Relaxed structures from a DFT study of imidazole adsorbed on hydroxylated anatase TiO2(001), with 4.7 terminal OH per nm²

They can include metastable forms and reference structures, such as a clean host or a free molecule. Learned potentials proposed many of the starting structures, and made any amorphous part.

A slab (C3H16N2O78Ti36), relaxed in r2SCAN+rVV10 with the first 63 atoms held:
135
Lattice="11.3252 0 0 0 11.3252 0 0 0 33" pbc="T T F"
H 8.209 0.358 5
H 1.219 0.565 5.51
H 5.074 3.08 5.616
O 7.602 0.597 5.709
H 11.316 2.146 5.725
O 0.296 0.587 5.818
O 3.492 0.589 5.821
H 3.692 1.567 5.768
H 7.426 2.144 5.76
O 11.254 3.138 5.788
O 4.137 3.077 5.883
O 7.269 3.125 5.881
O 0.017 5.879 6.621
O 3.733 5.895 6.627
O 7.56 5.909 6.598
O 11.28 9.149 6.622
O 3.805 9.166 6.598
O 7.571 9.197 6.658
Ti 11.31 4.165 7.205
Ti 3.755 10.856 7.22
Ti 7.536 10.867 7.233
Ti 3.772 4.221 7.28
Ti 7.527 4.213 7.252
Ti 11.322 10.812 7.269
Ti -0.001 7.499 7.414
Ti 3.772 7.538 7.405
Ti 7.549 7.511 7.417
O 9.453 11.131 7.65
O 5.666 11.151 7.643
O 1.909 3.917 7.657
O 9.411 4.004 7.693
O 5.644 4.198 7.778
O 5.663 7.532 7.775
O 9.434 7.519 7.785
O 1.884 7.566 7.78
O 1.871 10.9 7.752
O 3.765 3.738 9.233
O 7.541 3.722 9.218
O 11.323 3.737 9.187
O 7.551 11.246 9.197
O 11.315 11.25 9.237
O 3.781 11.277 9.204
O 3.774 7.502 9.328
O 7.546 7.479 9.333
O 11.324 7.494 9.337
Ti 1.874 3.714 9.639
Ti 9.431 3.734 9.633
Ti 5.655 11.305 9.639
Ti 9.438 11.298 9.65
Ti 5.659 3.75 9.663
Ti 1.887 7.501 9.727
Ti 5.658 7.518 9.728
Ti 9.437 7.51 9.728
Ti 1.89 11.271 9.658
O 1.877 1.839 10.058
O 5.665 1.846 10.059
O 9.434 1.844 10.06
O 1.883 5.615 10.093
O 5.657 5.631 10.125
O 9.435 5.617 10.103
O 1.894 9.389 10.119
O 5.66 9.404 10.093
O 9.427 9.398 10.096
O 5.636 11.286 11.612
O 9.462 11.296 11.643
O 1.906 3.722 11.661
O 5.666 3.72 11.694
O 9.371 3.723 11.657
O 1.875 7.51 11.669
O 5.658 7.521 11.699
O 9.46 7.503 11.698
O 1.873 11.296 11.663
Ti 1.856 9.413 12.05
Ti 5.673 9.411 12.035
Ti 5.638 1.83 12.078
Ti 1.881 1.865 12.092
Ti 9.406 1.867 12.073
Ti 1.884 5.614 12.084
Ti 5.668 5.592 12.118
Ti 9.418 5.592 12.115
Ti 9.5 9.411 12.058
O 3.775 9.407 12.44
O 7.571 9.409 12.424
O 3.752 1.817 12.534
O 7.531 1.765 12.484
O 11.302 1.867 12.493
O 11.317 5.54 12.506
O 3.781 5.629 12.518
O 0.019 9.388 12.481
O 7.531 5.656 12.559
O 5.656 1.524 14.004
O 1.891 6.008 13.973
O 1.89 9.375 14.007
O 9.465 9.409 14.006
O 5.678 9.476 13.987
O 1.863 1.796 14.099
O 9.381 1.854 14.073
O 5.63 5.742 14.118
O 9.435 5.678 14.073
Ti 3.799 9.417 14.337
Ti 7.594 9.397 14.321
Ti 11.295 1.55 14.444
Ti 3.771 1.433 14.518
Ti 7.537 1.409 14.46
Ti 11.319 5.962 14.466
Ti 3.769 6.079 14.469
Ti 0.057 9.379 14.507
Ti 7.551 6.024 14.56
O 11.195 11.208 14.88
O 11.173 7.639 15.009
O 7.55 7.746 15.088
O 3.828 7.762 15.104
O 3.711 11.069 15.134
O 7.614 11.074 15.094
O 7.243 2.49 15.941
O 0.361 4.978 15.928
O 3.374 4.956 15.885
O 3.996 2.454 15.964
H 3.812 3.437 16.003
O 7.575 5.062 16.038
O 11.214 2.462 16.093
H 0.188 4.003 16.066
H 7.531 4.071 16.076
H 2.41 4.926 16.056
H 6.312 2.473 16.223
H 10.382 2.384 16.573
N 0.865 9.475 16.587
H 1.221 0.25 16.832
H 1.022 7.39 17.078
C 1.354 10.561 17.166
C 1.288 8.399 17.34
N 2.065 10.221 18.254
C 2.038 8.85 18.383
H 2.563 10.868 18.841
H 2.547 8.336 19.178

A slab (C3H16N2O78Ti36), relaxed in r2SCAN+rVV10 with the first 63 atoms held:
135
Lattice="11.3252 0 0 0 11.3252 0 0 0 33" pbc="T T F"
H 8.209 0.358 5
H 1.219 0.565 5.51
H 5.074 3.08 5.616
O 7.602 0.597 5.709
H 11.316 2.146 5.725
O 0.296 0.587 5.818
O 3.492 0.589 5.821
H 3.692 1.567 5.768
H 7.426 2.144 5.76
O 11.254 3.138 5.788
O 4.137 3.077 5.883
O 7.269 3.125 5.881
O 0.017 5.879 6.621
O 3.733 5.895 6.627
O 7.56 5.909 6.598
O 11.28 9.149 6.622
O 3.805 9.166 6.598
O 7.571 9.197 6.658
Ti 11.31 4.165 7.205
Ti 3.755 10.856 7.22
Ti 7.536 10.867 7.233
Ti 3.772 4.221 7.28
Ti 7.527 4.213 7.252
Ti 11.322 10.812 7.269
Ti -0.001 7.499 7.414
Ti 3.772 7.538 7.405
Ti 7.549 7.511 7.417
O 9.453 11.131 7.65
O 5.666 11.151 7.643
O 1.909 3.917 7.657
O 9.411 4.004 7.693
O 5.644 4.198 7.778
O 5.663 7.532 7.775
O 9.434 7.519 7.785
O 1.884 7.566 7.78
O 1.871 10.9 7.752
O 3.765 3.738 9.233
O 7.541 3.722 9.218
O 11.323 3.737 9.187
O 7.551 11.246 9.197
O 11.315 11.25 9.237
O 3.781 11.277 9.204
O 3.774 7.502 9.328
O 7.546 7.479 9.333
O 11.324 7.494 9.337
Ti 1.874 3.714 9.639
Ti 9.431 3.734 9.633
Ti 5.655 11.305 9.639
Ti 9.438 11.298 9.65
Ti 5.659 3.75 9.663
Ti 1.887 7.501 9.727
Ti 5.658 7.518 9.728
Ti 9.437 7.51 9.728
Ti 1.89 11.271 9.658
O 1.877 1.839 10.058
O 5.665 1.846 10.059
O 9.434 1.844 10.06
O 1.883 5.615 10.093
O 5.657 5.631 10.125
O 9.435 5.617 10.103
O 1.894 9.389 10.119
O 5.66 9.404 10.093
O 9.427 9.398 10.096
O 5.636 11.285 11.613
O 9.46 11.296 11.64
O 1.905 3.722 11.66
O 5.665 3.722 11.694
O 9.371 3.721 11.657
O 1.871 7.511 11.671
O 5.656 7.521 11.697
O 9.459 7.503 11.702
O 1.877 11.297 11.662
Ti 1.855 9.414 12.049
Ti 5.671 9.41 12.036
Ti 5.641 1.831 12.077
Ti 1.882 1.865 12.093
Ti 9.409 1.862 12.076
Ti 1.882 5.613 12.083
Ti 5.663 5.595 12.118
Ti 9.414 5.587 12.112
Ti 9.498 9.411 12.057
O 3.773 9.408 12.441
O 7.569 9.409 12.424
O 3.753 1.822 12.531
O 7.533 1.768 12.484
O 11.304 1.86 12.502
O 11.314 5.537 12.498
O 3.778 5.634 12.52
O 0.018 9.401 12.48
O 7.527 5.658 12.559
O 5.659 1.53 13.999
O 1.886 5.997 13.975
O 1.887 9.39 14.008
O 9.464 9.443 14.004
O 5.677 9.457 13.989
O 1.866 1.802 14.099
O 9.384 1.823 14.073
O 9.43 5.644 14.073
O 5.625 5.757 14.123
Ti 3.797 9.426 14.339
Ti 7.592 9.398 14.321
Ti 3.774 1.447 14.515
Ti 7.537 1.406 14.461
Ti 11.304 1.546 14.457
Ti 11.309 5.957 14.456
Ti 3.763 6.089 14.473
Ti 0.054 9.394 14.504
Ti 7.549 6.022 14.56
O 11.219 11.208 14.933
O 11.142 7.637 14.954
O 7.572 7.744 15.084
O 3.804 7.77 15.118
O 3.726 11.079 15.119
O 7.593 11.071 15.1
O 7.248 2.493 15.936
O 3.367 4.981 15.902
O 4.012 2.477 15.951
H 3.821 3.456 16.002
O 0.367 5.035 15.966
O 7.567 5.067 16.044
O 11.2 2.517 16.061
H 0.188 4.059 16.088
H 7.529 4.075 16.079
H 2.401 4.936 16.056
H 6.317 2.475 16.22
H 10.38 2.416 16.559
N 0.852 9.378 16.589
H 1.304 0.123 16.939
H 0.895 7.27 16.987
C 1.171 8.277 17.254
C 1.409 10.433 17.279
N 1.903 8.591 18.335
C 2.07 9.957 18.37
H 2.285 7.925 18.985
H 2.636 10.45 19.139

A slab (C3H16N2O78Ti36), relaxed in r2SCAN+rVV10 with the first 63 atoms held:
135
Lattice="11.3252 0 0 0 11.3252 0 0 0 33" pbc="T T F"
H 8.209 0.358 5
H 1.219 0.565 5.51
H 5.074 3.08 5.616
O 7.602 0.597 5.709
H 11.316 2.146 5.725
O 0.296 0.587 5.818
O 3.492 0.589 5.821
H 3.692 1.567 5.768
H 7.426 2.144 5.76
O 11.254 3.138 5.788
O 4.137 3.077 5.883
O 7.269 3.125 5.881
O 0.017 5.879 6.621
O 3.733 5.895 6.627
O 7.56 5.909 6.598
O 11.28 9.149 6.622
O 3.805 9.166 6.598
O 7.571 9.197 6.658
Ti 11.31 4.165 7.205
Ti 3.755 10.856 7.22
Ti 7.536 10.867 7.233
Ti 3.772 4.221 7.28
Ti 7.527 4.213 7.252
Ti 11.322 10.812 7.269
Ti -0.001 7.499 7.414
Ti 3.772 7.538 7.405
Ti 7.549 7.511 7.417
O 9.453 11.131 7.65
O 5.666 11.151 7.643
O 1.909 3.917 7.657
O 9.411 4.004 7.693
O 5.644 4.198 7.778
O 5.663 7.532 7.775
O 9.434 7.519 7.785
O 1.884 7.566 7.78
O 1.871 10.9 7.752
O 3.765 3.738 9.233
O 7.541 3.722 9.218
O 11.323 3.737 9.187
O 7.551 11.246 9.197
O 11.315 11.25 9.237
O 3.781 11.277 9.204
O 3.774 7.502 9.328
O 7.546 7.479 9.333
O 11.324 7.494 9.337
Ti 1.874 3.714 9.639
Ti 9.431 3.734 9.633
Ti 5.655 11.305 9.639
Ti 9.438 11.298 9.65
Ti 5.659 3.75 9.663
Ti 1.887 7.501 9.727
Ti 5.658 7.518 9.728
Ti 9.437 7.51 9.728
Ti 1.89 11.271 9.658
O 1.877 1.839 10.058
O 5.665 1.846 10.059
O 9.434 1.844 10.06
O 1.883 5.615 10.093
O 5.657 5.631 10.125
O 9.435 5.617 10.103
O 1.894 9.389 10.119
O 5.66 9.404 10.093
O 9.427 9.398 10.096
O 5.643 11.283 11.593
O 9.448 11.299 11.638
O 1.877 3.727 11.674
O 5.672 3.727 11.693
O 9.421 3.73 11.682
O 1.871 7.509 11.678
O 5.659 7.519 11.698
O 9.431 7.511 11.688
O 1.889 11.293 11.651
Ti 1.875 9.411 12.043
Ti 5.655 9.409 12.03
Ti 9.441 9.416 12.032
Ti 5.657 1.823 12.067
Ti 1.882 1.852 12.109
Ti 9.46 1.863 12.106
Ti 1.865 5.604 12.099
Ti 5.658 5.587 12.117
Ti 9.425 5.599 12.124
O 3.768 9.426 12.438
O 7.545 9.444 12.424
O 11.321 9.427 12.438
O 7.554 1.827 12.506
O 0.001 1.859 12.547
O 3.783 1.871 12.524
O 3.769 5.638 12.529
O 11.309 5.613 12.549
O 7.531 5.644 12.573
O 5.673 1.307 13.936
O 1.883 5.954 14.019
O 1.88 9.372 13.997
O 5.661 9.428 13.983
O 9.43 9.369 13.976
O 1.925 1.575 14.055
O 9.407 1.634 14.088
O 5.625 5.757 14.118
O 9.429 5.839 14.084
Ti 7.547 9.398 14.342
Ti 7.543 1.351 14.437
Ti 3.768 9.399 14.354
Ti 11.317 9.391 14.374
Ti 3.804 1.36 14.481
Ti 3.763 6.069 14.482
Ti 7.54 6.063 14.549
Ti 11.319 6.065 14.53
Ti 0.024 1.393 14.555
O 3.803 7.739 15.124
O 7.52 7.758 15.14
O 11.298 7.749 15.177
O 3.748 11.012 15.179
O 7.604 11.024 15.165
O 11.294 10.999 15.195
O 4.167 2.481 15.833
O 7.093 2.539 15.787
O 0.061 2.445 15.909
H 6.121 2.533 15.93
H 3.889 3.443 15.912
H 0.159 3.96 15.899
H 7.405 4.076 15.944
O 3.444 4.934 15.924
O 0.161 4.976 15.935
O 7.545 5.062 16.027
H 2.504 4.915 16.169
H 10.486 2.333 17.032
H 9.567 4.606 17.447
N 9.667 2.496 17.746
C 9.163 3.709 17.887
H 9.041 0.535 18.349
C 8.846 1.592 18.372
N 8.047 3.614 18.615
H 7.415 4.383 18.768
C 7.82 2.292 18.925
H 6.955 1.973 19.478

A slab (C3H16N2O78Ti36), relaxed in r2SCAN+rVV10 with the first 63 atoms held:
135
Lattice="11.3252 0 0 0 11.3252 0 0 0 33" pbc="T T F"
H 8.209 0.358 5
H 1.219 0.565 5.51
H 5.074 3.08 5.616
O 7.602 0.597 5.709
H 11.316 2.146 5.725
O 0.296 0.587 5.818
O 3.492 0.589 5.821
H 3.692 1.567 5.768
H 7.426 2.144 5.76
O 11.254 3.138 5.788
O 4.137 3.077 5.883
O 7.269 3.125 5.881
O 0.017 5.879 6.621
O 3.733 5.895 6.627
O 7.56 5.909 6.598
O 11.28 9.149 6.622
O 3.805 9.166 6.598
O 7.571 9.197 6.658
Ti 11.31 4.165 7.205
Ti 3.755 10.856 7.22
Ti 7.536 10.867 7.233
Ti 3.772 4.221 7.28
Ti 7.527 4.213 7.252
Ti 11.322 10.812 7.269
Ti -0.001 7.499 7.414
Ti 3.772 7.538 7.405
Ti 7.549 7.511 7.417
O 9.453 11.131 7.65
O 5.666 11.151 7.643
O 1.909 3.917 7.657
O 9.411 4.004 7.693
O 5.644 4.198 7.778
O 5.663 7.532 7.775
O 9.434 7.519 7.785
O 1.884 7.566 7.78
O 1.871 10.9 7.752
O 3.765 3.738 9.233
O 7.541 3.722 9.218
O 11.323 3.737 9.187
O 7.551 11.246 9.197
O 11.315 11.25 9.237
O 3.781 11.277 9.204
O 3.774 7.502 9.328
O 7.546 7.479 9.333
O 11.324 7.494 9.337
Ti 1.874 3.714 9.639
Ti 9.431 3.734 9.633
Ti 5.655 11.305 9.639
Ti 9.438 11.298 9.65
Ti 5.659 3.75 9.663
Ti 1.887 7.501 9.727
Ti 5.658 7.518 9.728
Ti 9.437 7.51 9.728
Ti 1.89 11.271 9.658
O 1.877 1.839 10.058
O 5.665 1.846 10.059
O 9.434 1.844 10.06
O 1.883 5.615 10.093
O 5.657 5.631 10.125
O 9.435 5.617 10.103
O 1.894 9.389 10.119
O 5.66 9.404 10.093
O 9.427 9.398 10.096
O 5.641 11.29 11.607
O 9.422 11.297 11.64
O 1.871 3.724 11.671
O 5.631 3.72 11.682
O 9.495 3.72 11.656
O 1.891 7.516 11.669
O 5.687 7.516 11.707
O 9.397 7.504 11.703
O 1.895 11.289 11.659
Ti 1.872 9.412 12.045
Ti 5.686 9.41 12.042
Ti 5.647 1.829 12.072
Ti 1.889 1.862 12.09
Ti 9.449 1.864 12.077
Ti 1.891 5.62 12.089
Ti 5.679 5.583 12.116
Ti 9.453 5.587 12.112
Ti 9.364 9.412 12.057
O 3.768 9.4 12.446
O 11.298 9.385 12.43
O 0.008 1.763 12.523
O 3.754 1.829 12.526
O 7.559 1.861 12.468
O 7.558 5.542 12.534
O 0.016 5.642 12.521
O 3.786 5.641 12.518
O 7.523 9.447 12.473
O 5.668 1.498 13.97
O 1.909 6.021 13.991
O 1.865 9.402 14.005
O 5.655 9.518 13.998
O 9.402 9.453 14.005
O 1.881 1.784 14.107
O 9.444 1.843 14.073
O 9.486 5.649 14.077
O 5.643 5.701 14.114
Ti 3.748 9.436 14.344
Ti 11.272 9.404 14.32
Ti 7.569 1.522 14.424
Ti 3.791 1.447 14.506
Ti 0.019 1.46 14.494
Ti 7.595 5.929 14.514
Ti 0.024 6.061 14.507
Ti 3.791 6.092 14.467
Ti 7.483 9.44 14.504
O 7.658 7.641 14.849
O 7.706 11.207 15.022
O 3.853 7.775 15.105
O 11.256 7.763 15.106
O 3.714 11.089 15.131
O 11.296 11.112 15.056
O 4.098 2.507 15.915
O 7.155 2.606 15.876
O 0.335 5.032 15.931
O 3.415 4.988 15.909
O 11.268 2.495 16.046
H 6.193 2.639 16.042
H 3.86 3.478 15.976
H 0.181 4.047 16.017
H 2.461 4.976 16.114
O 7.585 5.173 16.141
H 7.508 4.191 16.213
H 10.504 2.357 16.617
N 6.71 9.33 16.586
H 6.138 0.046 16.919
H 6.823 7.228 17.022
C 6.491 8.221 17.278
C 6.109 10.359 17.28
N 5.781 8.507 18.382
C 5.521 9.859 18.401
H 5.473 7.83 19.058
H 4.952 10.327 19.184

A slab (C3H16N2O78Ti36), relaxed in r2SCAN+rVV10 with the first 63 atoms held:
135
Lattice="11.3252 0 0 0 11.3252 0 0 0 33" pbc="T T F"
H 8.209 0.358 5
H 1.219 0.565 5.51
H 5.074 3.08 5.616
O 7.602 0.597 5.709
H 11.316 2.146 5.725
O 0.296 0.587 5.818
O 3.492 0.589 5.821
H 3.692 1.567 5.768
H 7.426 2.144 5.76
O 11.254 3.138 5.788
O 4.137 3.077 5.883
O 7.269 3.125 5.881
O 0.017 5.879 6.621
O 3.733 5.895 6.627
O 7.56 5.909 6.598
O 11.28 9.149 6.622
O 3.805 9.166 6.598
O 7.571 9.197 6.658
Ti 11.31 4.165 7.205
Ti 3.755 10.856 7.22
Ti 7.536 10.867 7.233
Ti 3.772 4.221 7.28
Ti 7.527 4.213 7.252
Ti 11.322 10.812 7.269
Ti -0.001 7.499 7.414
Ti 3.772 7.538 7.405
Ti 7.549 7.511 7.417
O 9.453 11.131 7.65
O 5.666 11.151 7.643
O 1.909 3.917 7.657
O 9.411 4.004 7.693
O 5.644 4.198 7.778
O 5.663 7.532 7.775
O 9.434 7.519 7.785
O 1.884 7.566 7.78
O 1.871 10.9 7.752
O 3.765 3.738 9.233
O 7.541 3.722 9.218
O 11.323 3.737 9.187
O 7.551 11.246 9.197
O 11.315 11.25 9.237
O 3.781 11.277 9.204
O 3.774 7.502 9.328
O 7.546 7.479 9.333
O 11.324 7.494 9.337
Ti 1.874 3.714 9.639
Ti 9.431 3.734 9.633
Ti 5.655 11.305 9.639
Ti 9.438 11.298 9.65
Ti 5.659 3.75 9.663
Ti 1.887 7.501 9.727
Ti 5.658 7.518 9.728
Ti 9.437 7.51 9.728
Ti 1.89 11.271 9.658
O 1.877 1.839 10.058
O 5.665 1.846 10.059
O 9.434 1.844 10.06
O 1.883 5.615 10.093
O 5.657 5.631 10.125
O 9.435 5.617 10.103
O 1.894 9.389 10.119
O 5.66 9.404 10.093
O 9.427 9.398 10.096
O 5.634 11.281 11.59
O 9.445 11.298 11.636
O 1.879 3.726 11.674
O 5.671 3.726 11.693
O 9.418 3.727 11.683
O 1.871 7.514 11.673
O 5.661 7.516 11.7
O 9.434 7.51 11.689
O 1.886 11.295 11.651
Ti 1.872 9.413 12.043
Ti 5.65 9.407 12.03
Ti 9.439 9.415 12.033
Ti 5.648 1.824 12.059
Ti 1.878 1.855 12.107
Ti 9.451 1.862 12.104
Ti 1.871 5.609 12.097
Ti 5.668 5.587 12.126
Ti 9.434 5.599 12.129
O 3.764 9.418 12.44
O 7.542 9.435 12.421
O 11.319 9.428 12.443
O 7.542 1.823 12.498
O 3.774 1.872 12.526
O 11.32 1.865 12.55
O 3.777 5.629 12.533
O 11.318 5.601 12.547
O 7.539 5.63 12.586
O 5.662 1.282 13.925
O 1.891 6.026 13.995
O 1.877 9.405 14.002
O 5.658 9.43 13.981
O 9.426 9.388 13.978
O 1.917 1.577 14.063
O 9.392 1.601 14.079
O 5.632 5.756 14.13
O 9.448 5.859 14.08
Ti 7.541 9.376 14.339
Ti 7.523 1.326 14.421
Ti 3.765 9.402 14.36
Ti 11.316 9.415 14.381
Ti 0.014 1.415 14.549
Ti 3.797 1.359 14.481
Ti 0.008 6.093 14.528
Ti 3.767 6.076 14.481
Ti 7.558 6.038 14.568
O 7.524 7.75 15.147
O 3.81 7.75 15.135
O 11.299 7.785 15.184
O 3.754 11.015 15.193
O 7.585 10.999 15.186
O 11.265 11.024 15.222
O 4.179 2.492 15.818
O 7.082 2.506 15.767
O 11.323 2.503 15.878
H 6.108 2.558 15.894
H 3.874 3.446 15.9
H 0.153 3.994 15.901
O 3.393 4.924 15.887
O 0.246 5.008 15.911
H 7.492 4.042 15.993
O 7.62 5.027 16.023
H 2.444 4.909 16.109
H 9.413 0.033 16.975
H 10.373 2.34 16.957
C 9.017 0.851 17.554
N 9.54 2.064 17.617
H 7.269 0.058 18.344
N 7.902 0.838 18.29
C 8.735 2.86 18.389
H 8.938 3.906 18.53
C 7.698 2.091 18.821
H 6.838 2.326 19.421

A slab (C3H16N2O78Ti36), relaxed in r2SCAN+rVV10 with the first 63 atoms held:
135
Lattice="11.3252 0 0 0 11.3252 0 0 0 33" pbc="T T F"
H 8.209 0.358 5
H 1.219 0.565 5.51
H 5.074 3.08 5.616
O 7.602 0.597 5.709
H 11.316 2.146 5.725
O 0.296 0.587 5.818
O 3.492 0.589 5.821
H 3.692 1.567 5.768
H 7.426 2.144 5.76
O 11.254 3.138 5.788
O 4.137 3.077 5.883
O 7.269 3.125 5.881
O 0.017 5.879 6.621
O 3.733 5.895 6.627
O 7.56 5.909 6.598
O 11.28 9.149 6.622
O 3.805 9.166 6.598
O 7.571 9.197 6.658
Ti 11.31 4.165 7.205
Ti 3.755 10.856 7.22
Ti 7.536 10.867 7.233
Ti 3.772 4.221 7.28
Ti 7.527 4.213 7.252
Ti 11.322 10.812 7.269
Ti -0.001 7.499 7.414
Ti 3.772 7.538 7.405
Ti 7.549 7.511 7.417
O 9.453 11.131 7.65
O 5.666 11.151 7.643
O 1.909 3.917 7.657
O 9.411 4.004 7.693
O 5.644 4.198 7.778
O 5.663 7.532 7.775
O 9.434 7.519 7.785
O 1.884 7.566 7.78
O 1.871 10.9 7.752
O 3.765 3.738 9.233
O 7.541 3.722 9.218
O 11.323 3.737 9.187
O 7.551 11.246 9.197
O 11.315 11.25 9.237
O 3.781 11.277 9.204
O 3.774 7.502 9.328
O 7.546 7.479 9.333
O 11.324 7.494 9.337
Ti 1.874 3.714 9.639
Ti 9.431 3.734 9.633
Ti 5.655 11.305 9.639
Ti 9.438 11.298 9.65
Ti 5.659 3.75 9.663
Ti 1.887 7.501 9.727
Ti 5.658 7.518 9.728
Ti 9.437 7.51 9.728
Ti 1.89 11.271 9.658
O 1.877 1.839 10.058
O 5.665 1.846 10.059
O 9.434 1.844 10.06
O 1.883 5.615 10.093
O 5.657 5.631 10.125
O 9.435 5.617 10.103
O 1.894 9.389 10.119
O 5.66 9.404 10.093
O 9.427 9.398 10.096
O 5.655 11.287 11.612
O 9.446 11.3 11.642
O 1.927 3.719 11.651
O 5.671 3.723 11.694
O 9.389 3.727 11.665
O 1.853 7.503 11.694
O 5.666 7.524 11.697
O 9.44 7.509 11.689
O 1.859 11.293 11.659
Ti 5.64 9.411 12.034
Ti 9.457 9.417 12.037
Ti 5.66 1.83 12.079
Ti 1.902 1.855 12.089
Ti 9.436 1.874 12.079
Ti 1.892 5.592 12.09
Ti 5.674 5.594 12.112
Ti 9.428 5.605 12.115
Ti 1.814 9.407 12.065
O 3.743 9.419 12.433
O 7.538 9.417 12.427
O 3.781 1.803 12.509
O 7.561 1.79 12.509
O 11.318 1.866 12.5
O -0.001 5.544 12.499
O 3.797 5.672 12.507
O 11.296 9.403 12.478
O 7.537 5.647 12.566
O 5.675 1.529 13.999
O 1.919 5.734 14.02
O 1.846 9.427 14.021
O 9.423 9.403 13.988
O 5.64 9.458 13.989
O 1.905 1.812 14.062
O 9.428 1.818 14.106
O 5.644 5.739 14.125
O 9.446 5.81 14.057
Ti 3.72 9.428 14.325
Ti 7.517 9.413 14.325
Ti 3.789 1.437 14.504
Ti 7.558 1.429 14.472
Ti 0.013 1.543 14.463
Ti 0.029 5.943 14.47
Ti 3.793 6.056 14.476
Ti 11.252 9.39 14.498
Ti 7.563 6.053 14.556
O 0.127 7.635 14.948
O 0.089 11.206 14.928
O 3.76 7.743 15.056
O 7.534 7.771 15.117
O 3.721 11.078 15.122
O 7.598 11.081 15.094
O 4 2.471 15.943
O 7.225 2.529 15.922
H 3.876 3.464 16.002
O 0.085 5.039 16.013
O 3.551 5.001 15.995
O 7.638 5.095 16.039
O 0.06 2.455 16.102
H 7.587 4.104 16.085
H 11.316 4.056 16.133
H 6.285 2.532 16.172
H 2.627 5.024 16.29
N 10.421 9.388 16.576
H 0.806 2.222 16.667
H 10.195 7.28 16.905
H 10.116 0.152 16.977
C 9.996 8.297 17.196
C 9.926 10.463 17.283
N 9.257 8.635 18.265
C 9.196 10.008 18.339
H 8.795 7.98 18.872
H 8.648 10.522 19.108
